Relaxed structures: AgAl2O3I

In AgAl2O3I, every I atom was replaced by Cl or Br. Each began in the structure of AgAl2O3I, and the atoms and the lattice relaxed within its symmetry.

AgAl2O3I (Cm), relaxed in PBEsol (our DFT code):
{"group": "Cm", "cell": {"a": 10.713, "b": 3.249, "c": 6.421, "beta": 100.43}, "sites": [["Ag", "2a", 0.4753, 0.5, 0.9832], ["Al", "2a", 0.0137, 0.5, 0.4772], ["Al", "2a", 0.2557, 0, 0.6677], ["I", "2a", 0.2412, 0, 0.0736], ["O", "2a", 0.0068, 0, 0.3655], ["O", "2a", 0.1844, 0.5, 0.5989], ["O", "2a", 0.417, 0, 0.6734]]}

AgAl2O3I (Cm), relaxed in HSE12 (our DFT code):
{"group": "Cm", "cell": {"a": 10.675, "b": 3.262, "c": 6.585, "beta": 99.99}, "sites": [["Ag", "2a", 0.4742, 0.5, 0.9884], ["Al", "2a", 0.0146, 0.5, 0.482], ["Al", "2a", 0.254, 0, 0.6626], ["I", "2a", 0.2421, 0, 0.0621], ["O", "2a", 0.0109, 0, 0.376], ["O", "2a", 0.1842, 0.5, 0.6024], ["O", "2a", 0.4139, 0, 0.6662]]}

AgAl2O3I (Cm), relaxed in HSE06 (our DFT code):
{"group": "Cm", "cell": {"a": 10.688, "b": 3.264, "c": 6.623, "beta": 99.86}, "sites": [["Ag", "2a", 0.474, 0.5, 0.9898], ["Al", "2a", 0.0147, 0.5, 0.482], ["Al", "2a", 0.2544, 0, 0.6635], ["I", "2a", 0.2417, 0, 0.0604], ["O", "2a", 0.0106, 0, 0.3753], ["O", "2a", 0.1843, 0.5, 0.6022], ["O", "2a", 0.4143, 0, 0.6663]]}

AgAl2O3I (Cm), relaxed in optB88-vdW (SIESTA):
{"group": "Cm", "cell": {"a": 10.954, "b": 3.306, "c": 6.389, "beta": 100.55}, "sites": [["Ag", "2a", 0.4781, 0.5, 0.9738], ["Al", "2a", 0.0124, 0.5, 0.4759], ["Al", "2a", 0.2529, 0, 0.6652], ["I", "2a", 0.2449, 0, 0.0846], ["O", "2a", 0.0104, 0, 0.3679], ["O", "2a", 0.1822, 0.5, 0.6024], ["O", "2a", 0.413, 0, 0.6699]]}

AgAl2O3Cl (Cm), relaxed in PBEsol (our DFT code):
{"group": "Cm", "cell": {"a": 10.597, "b": 3.087, "c": 6.244, "beta": 98.49}, "sites": [["Ag", "2a", 0.4911, 0.5, 0.9805], ["Al", "2a", 0.0121, 0.5, 0.4741], ["Al", "2a", 0.2556, 0, 0.7021], ["Cl", "2a", 0.2409, 0, 0.0483], ["O", "2a", 0.1793, 0.5, 0.6076], ["O", "2a", 0.417, 0, 0.6846], ["O", "2a", 0.498, 0.5, 0.3423]]}

AgAl2O3Cl (Cm), relaxed in HSE12 (our DFT code):
{"group": "Cm", "cell": {"a": 10.594, "b": 3.084, "c": 6.389, "beta": 97.71}, "sites": [["Ag", "2a", 0.4855, 0.5, 0.9902], ["Al", "2a", 0.0137, 0.5, 0.48], ["Al", "2a", 0.2561, 0, 0.6938], ["Cl", "2a", 0.2403, 0, 0.0329], ["O", "2a", 0.0017, 0, 0.3527], ["O", "2a", 0.1801, 0.5, 0.6077], ["O", "2a", 0.4166, 0, 0.6823]]}

AgAl2O3Cl (Cm), relaxed in HSE06 (our DFT code):
{"group": "Cm", "cell": {"a": 10.616, "b": 3.089, "c": 6.405, "beta": 97.72}, "sites": [["Ag", "2a", 0.4855, 0.5, 0.9905], ["Al", "2a", 0.0138, 0.5, 0.48], ["Al", "2a", 0.2562, 0, 0.6942], ["Cl", "2a", 0.24, 0, 0.0327], ["O", "2a", 0.0016, 0, 0.3525], ["O", "2a", 0.1802, 0.5, 0.6074], ["O", "2a", 0.4167, 0, 0.6824]]}

AgAl2O3Cl (Cm), relaxed in optB88-vdW (SIESTA):
{"group": "Cm", "cell": {"a": 10.737, "b": 3.132, "c": 6.265, "beta": 98.55}, "sites": [["Ag", "2a", 0.4953, 0.5, 0.9732], ["Al", "2a", 0.0094, 0.5, 0.4706], ["Al", "2a", 0.253, 0, 0.7031], ["Cl", "2a", 0.2478, 0, 0.058], ["O", "2a", 0.1755, 0.5, 0.6131], ["O", "2a", 0.4134, 0, 0.6805], ["O", "2a", 0.4995, 0.5, 0.341]]}

AgAl2O3Br (Cm), relaxed in PBEsol (our DFT code):
{"group": "Cm", "cell": {"a": 10.639, "b": 3.14, "c": 6.308, "beta": 98.98}, "sites": [["Ag", "2a", 0.4845, 0.5, 0.9815], ["Al", "2a", 0.0128, 0.5, 0.4741], ["Al", "2a", 0.2561, 0, 0.6905], ["Br", "2a", 0.2415, 0, 0.0608], ["O", "2a", 0.0006, 0, 0.349], ["O", "2a", 0.1812, 0.5, 0.6034], ["O", "2a", 0.4174, 0, 0.6803]]}

AgAl2O3Br (Cm), relaxed in HSE12 (our DFT code):
{"group": "Cm", "cell": {"a": 10.64, "b": 3.136, "c": 6.463, "beta": 98.29}, "sites": [["Ag", "2a", 0.4809, 0.5, 0.9903], ["Al", "2a", 0.0141, 0.5, 0.4798], ["Al", "2a", 0.2561, 0, 0.6831], ["Br", "2a", 0.2413, 0, 0.0465], ["O", "2a", 0.0043, 0, 0.3588], ["O", "2a", 0.1814, 0.5, 0.6048], ["O", "2a", 0.416, 0, 0.6763]]}

AgAl2O3Br (Cm), relaxed in HSE06 (our DFT code):
{"group": "Cm", "cell": {"a": 10.656, "b": 3.14, "c": 6.49, "beta": 98.26}, "sites": [["Ag", "2a", 0.4805, 0.5, 0.9913], ["Al", "2a", 0.0142, 0.5, 0.4799], ["Al", "2a", 0.2564, 0, 0.6834], ["Br", "2a", 0.2408, 0, 0.0455], ["O", "2a", 0.0041, 0, 0.3587], ["O", "2a", 0.1816, 0.5, 0.6044], ["O", "2a", 0.4164, 0, 0.6765]]}

AgAl2O3Br (Cm), relaxed in optB88-vdW (SIESTA):
{"group": "Cm", "cell": {"a": 10.812, "b": 3.19, "c": 6.308, "beta": 98.88}, "sites": [["Ag", "2a", 0.4885, 0.5, 0.9729], ["Al", "2a", 0.0108, 0.5, 0.471], ["Al", "2a", 0.2534, 0, 0.6912], ["Br", "2a", 0.2467, 0, 0.0713], ["O", "2a", 0.0031, 0, 0.3484], ["O", "2a", 0.1779, 0.5, 0.6083], ["O", "2a", 0.4136, 0, 0.6764]]}

AgAl2O3Br (Cm), held on the lattice of AgAl2O3I, relaxed in r2SCAN (our DFT code):
{"group": "Cm", "cell": {"a": 10.735, "b": 3.266, "c": 6.488, "beta": 100.11}, "sites": [["Ag", "2a", 0.4795, 0.5, 0.9946], ["Al", "2a", 0.0138, 0.5, 0.4818], ["Al", "2a", 0.255, 0, 0.6753], ["Br", "2a", 0.2413, 0, 0.0417], ["O", "2a", 0.0057, 0, 0.3688], ["O", "2a", 0.1835, 0.5, 0.6034], ["O", "2a", 0.4153, 0, 0.6738]]}

AgAl2O3Br (Cm), held on the lattice of AgAl2O3I, relaxed in PBEsol (our DFT code):
{"group": "Cm", "cell": {"a": 10.712, "b": 3.247, "c": 6.427, "beta": 100.39}, "sites": [["Ag", "2a", 0.4801, 0.5, 0.9916], ["Al", "2a", 0.0132, 0.5, 0.479], ["Al", "2a", 0.2561, 0, 0.6801], ["Br", "2a", 0.2401, 0, 0.0465], ["O", "2a", 0.0031, 0, 0.3622], ["O", "2a", 0.1838, 0.5, 0.6017], ["O", "2a", 0.4176, 0, 0.6784]]}

AgAl2O3Br (Cm), held on the lattice of AgAl2O3I, relaxed in HSE12 (our DFT code):
{"group": "Cm", "cell": {"a": 10.677, "b": 3.261, "c": 6.584, "beta": 99.98}, "sites": [["Ag", "2a", 0.478, 0.5, 0.0009], ["Al", "2a", 0.014, 0.5, 0.4844], ["Al", "2a", 0.2549, 0, 0.6724], ["Br", "2a", 0.2413, 0, 0.0335], ["O", "2a", 0.0073, 0, 0.3728], ["O", "2a", 0.1836, 0.5, 0.6043], ["O", "2a", 0.4149, 0, 0.6715]]}

AgAl2O3Br (Cm), held on the lattice of AgAl2O3I, relaxed in HSE06 (our DFT code):
{"group": "Cm", "cell": {"a": 10.689, "b": 3.264, "c": 6.623, "beta": 99.87}, "sites": [["Ag", "2a", 0.4777, 0.5, 0.0022], ["Al", "2a", 0.0142, 0.5, 0.4845], ["Al", "2a", 0.2552, 0, 0.6728], ["Br", "2a", 0.241, 0, 0.032], ["O", "2a", 0.0071, 0, 0.3725], ["O", "2a", 0.1837, 0.5, 0.6042], ["O", "2a", 0.4152, 0, 0.6714]]}

AgAl2O3Br (Cm), held on the lattice of AgAl2O3I, relaxed in optB88-vdW (SIESTA):
{"group": "Cm", "cell": {"a": 10.953, "b": 3.307, "c": 6.388, "beta": 100.57}, "sites": [["Ag", "2a", 0.4833, 0.5, 0.9823], ["Al", "2a", 0.0115, 0.5, 0.4772], ["Al", "2a", 0.2537, 0, 0.6786], ["Br", "2a", 0.2446, 0, 0.0576], ["O", "2a", 0.0057, 0, 0.3639], ["O", "2a", 0.1813, 0.5, 0.6042], ["O", "2a", 0.4139, 0, 0.6757]]}
